Relaxed crystal structures

Ho3Er2Se6 (C2/m), relaxed in r2SCAN+rVV10:
{"group": "C2/m", "cell": {"a": 6.917, "b": 11.948, "c": 6.904, "beta": 109.51}, "sites": [["Ho", "2a", 0, 0, 0], ["Ho", "4g", 0, 0.335, 0], ["Er", "4h", 0, 0.1652, 0.5], ["Se", "4i", 0.2537, 0, 0.7425], ["Se", "8j", 0.2459, 0.3356, 0.7456]]}

HoErB8 (Cmmm), relaxed in r2SCAN+rVV10:
{"group": "Cmmm", "cell": {"a": 9.963, "b": 9.986, "c": 3.984}, "sites": [["Ho", "4g", 0.3177, 0, 0], ["Er", "4i", 0, 0.1819, 0], ["B", "8m", 0.25, 0.25, 0.2028], ["B", "4h", 0.0872, 0, 0.5], ["B", "4j", 0, 0.4129, 0.5], ["B", "8q", 0.1424, 0.3187, 0.5], ["B", "8q", 0.1811, 0.1426, 0.5]]}

HoErReB6 (Pbam), relaxed in r2SCAN+rVV10:
{"group": "Pbam", "cell": {"a": 9.101, "b": 11.466, "c": 3.643}, "sites": [["Ho", "4g", 0.8234, 0.086, 0], ["Er", "4g", 0.4428, 0.1302, 0], ["Re", "4g", 0.1386, 0.1795, 0], ["B", "4h", 0.0532, 0.0671, 0.5], ["B", "4h", 0.2496, 0.0814, 0.5], ["B", "4h", 0.2921, 0.235, 0.5], ["B", "4h", 0.1305, 0.3148, 0.5], ["B", "4h", 0.4819, 0.288, 0.5], ["B", "4h", 0.0995, 0.4723, 0.5]]}

HoErTaB6 (P-6m2), relaxed in r2SCAN+rVV10:
{"group": "P-6m2", "cell": {"a": 5.532, "c": 3.599}, "sites": [["Ta", "1a", 0, 0, 0], ["Ho", "1c", "1/3", "2/3", 0], ["Er", "1e", "2/3", "1/3", 0], ["B", "6m", 0.3219, 0.0004, 0.5]]}

HoErWB6 (Pbam), relaxed in r2SCAN+rVV10:
{"group": "Pbam", "cell": {"a": 9.261, "b": 11.65, "c": 3.562}, "sites": [["Ho", "4g", 0.821, 0.0861, 0], ["Er", "4g", 0.444, 0.1279, 0], ["W", "4g", 0.1396, 0.1799, 0], ["B", "4h", 0.0516, 0.0653, 0.5], ["B", "4h", 0.2516, 0.0785, 0.5], ["B", "4h", 0.2949, 0.2362, 0.5], ["B", "4h", 0.1315, 0.317, 0.5], ["B", "4h", 0.4786, 0.2874, 0.5], ["B", "4h", 0.1013, 0.4718, 0.5]]}

HoErOsB6 (Pbam), relaxed in r2SCAN+rVV10:
{"group": "Pbam", "cell": {"a": 9.071, "b": 11.437, "c": 3.622}, "sites": [["Ho", "4g", 0.8214, 0.0861, 0], ["Er", "4g", 0.444, 0.1265, 0], ["Os", "4g", 0.1375, 0.1789, 0], ["B", "4h", 0.0536, 0.067, 0.5], ["B", "4h", 0.2481, 0.0799, 0.5], ["B", "4h", 0.291, 0.2335, 0.5], ["B", "4h", 0.1314, 0.3148, 0.5], ["B", "4h", 0.4827, 0.2868, 0.5], ["B", "4h", 0.1085, 0.47, 0.5]]}

HoErTaB6 (P6mm), relaxed in r2SCAN+rVV10:
{"group": "P6mm", "cell": {"a": 3.165, "c": 10.995}, "sites": [["Ta", "1a", 0, 0, 0], ["Ho", "1a", 0, 0, 0.3255], ["Er", "1a", 0, 0, 0.6762], ["B", "2b", "1/3", "2/3", 0.1496], ["B", "2b", "1/3", "2/3", 0.5019], ["B", "2b", "1/3", "2/3", 0.8502]]}

Ho2ErB6 (P6/mmm), relaxed in r2SCAN+rVV10:
{"group": "P6/mmm", "cell": {"a": 3.268, "c": 11.426}, "sites": [["Ho", "2e", 0, 0, 0.3329], ["Er", "1a", 0, 0, 0], ["B", "2d", "1/3", "2/3", 0.5], ["B", "4h", "1/3", "2/3", 0.1654]]}

HoErOs2B4 (P21/m), relaxed in r2SCAN+rVV10:
{"group": "P2_1/m", "cell": {"a": 5.824, "b": 5.266, "c": 6.326, "beta": 90.07}, "sites": [["Ho", "2e", 0.0091, 0.25, 0.6653], ["Er", "2e", 0.509, 0.25, 0.8343], ["Os", "2e", 0.1775, 0.25, 0.1804], ["Os", "2e", 0.677, 0.25, 0.3185], ["B", "4f", 0.3618, 0.0816, 0.4608], ["B", "4f", 0.8609, 0.0815, 0.0392]]}

HoErHfB6 (P6mm), relaxed in r2SCAN+rVV10:
{"group": "P6mm", "cell": {"a": 3.21, "c": 11.11}, "sites": [["Hf", "1a", 0, 0, 0], ["Ho", "1a", 0, 0, 0.3294], ["Er", "1a", 0, 0, 0.6721], ["B", "2b", "1/3", "2/3", 0.1535], ["B", "2b", "1/3", "2/3", 0.5019], ["B", "2b", "1/3", "2/3", 0.8462]]}

Ho3Er3Ta4B20 (P6/mmm), relaxed in r2SCAN+rVV10:
{"group": "P6/mmm", "cell": {"a": 3.148, "c": 36.357}, "sites": [["Ho", "1a", 0, 0, 0], ["Ta", "2e", 0, 0, 0.0987], ["Ho", "2e", 0, 0, 0.1973], ["Er", "2e", 0, 0, 0.3038], ["Ta", "2e", 0, 0, 0.4018], ["Er", "1b", 0, 0, 0.5], ["B", "4h", "1/3", "2/3", 0.0535], ["B", "4h", "1/3", "2/3", 0.1441], ["B", "4h", "1/3", "2/3", 0.2509], ["B", "4h", "1/3", "2/3", 0.3564], ["B", "4h", "1/3", "2/3", 0.4471]]}

Ho3Er3Ta4B20 (P6/mmm), relaxed in LDA:
{"group": "P6/mmm", "cell": {"a": 3.116, "c": 35.871}, "sites": [["Ho", "1a", 0, 0, 0], ["Ta", "2e", 0, 0, 0.0987], ["Ho", "2e", 0, 0, 0.1974], ["Er", "2e", 0, 0, 0.3038], ["Ta", "2e", 0, 0, 0.4018], ["Er", "1b", 0, 0, 0.5], ["B", "4h", "1/3", "2/3", 0.0534], ["B", "4h", "1/3", "2/3", 0.1441], ["B", "4h", "1/3", "2/3", 0.2509], ["B", "4h", "1/3", "2/3", 0.3564], ["B", "4h", "1/3", "2/3", 0.4472]]}

HoErOsB6 (Pbam), relaxed in LDA:
{"group": "Pbam", "cell": {"a": 8.975, "b": 11.315, "c": 3.572}, "sites": [["Ho", "4g", 0.8213, 0.0862, 0], ["Er", "4g", 0.4437, 0.1271, 0], ["Os", "4g", 0.1375, 0.1789, 0], ["B", "4h", 0.0536, 0.0668, 0.5], ["B", "4h", 0.2486, 0.08, 0.5], ["B", "4h", 0.291, 0.2338, 0.5], ["B", "4h", 0.1308, 0.3151, 0.5], ["B", "4h", 0.4822, 0.287, 0.5], ["B", "4h", 0.1062, 0.4706, 0.5]]}

HoErWB6 (P6mm), relaxed in r2SCAN+rVV10:
{"group": "P6mm", "cell": {"a": 3.155, "c": 10.829}, "sites": [["W", "1a", 0, 0, 0], ["Ho", "1a", 0, 0, 0.3215], ["Er", "1a", 0, 0, 0.6801], ["B", "2b", "1/3", "2/3", 0.147], ["B", "2b", "1/3", "2/3", 0.5019], ["B", "2b", "1/3", "2/3", 0.8527]]}

HoErFeB6 (Pbam), relaxed in r2SCAN+rVV10:
{"group": "Pbam", "cell": {"a": 9.019, "b": 11.368, "c": 3.511}, "sites": [["Ho", "4g", 0.8239, 0.0855, 0], ["Er", "4g", 0.4432, 0.1291, 0], ["Fe", "4g", 0.1387, 0.1795, 0], ["B", "4h", 0.0544, 0.0682, 0.5], ["B", "4h", 0.2464, 0.0817, 0.5], ["B", "4h", 0.2896, 0.2337, 0.5], ["B", "4h", 0.1324, 0.314, 0.5], ["B", "4h", 0.4859, 0.2881, 0.5], ["B", "4h", 0.1091, 0.4701, 0.5]]}

HoErOs4 (P63mc), relaxed in r2SCAN+rVV10:
{"group": "P6_3mc", "cell": {"a": 5.238, "c": 8.802}, "sites": [["Ho", "2b", "1/3", "2/3", 0.065], ["Er", "2b", "1/3", "2/3", 0.4338], ["Os", "2a", 0, 0, -0.0007], ["Os", "6c", 0.8284, 0.1716, 0.2495]]}

Ho3Er3Ta4B20 (Cmmm), relaxed in r2SCAN+rVV10:
{"group": "Cmmm", "cell": {"a": 15.839, "b": 5.483, "c": 7.179}, "sites": [["Ho", "2a", 0, 0, 0], ["Ho", "4g", 0.2007, 0, 0], ["Ta", "4g", 0.4015, 0, 0], ["Er", "2d", 0, 0, 0.5], ["Ta", "4h", 0.2011, 0, 0.5], ["Er", "4h", 0.3992, 0, 0.5], ["B", "8n", 0, 0.3382, 0.2448], ["B", "16r", 0.2008, 0.3326, 0.2556], ["B", "16r", 0.3987, 0.3315, 0.2497]]}
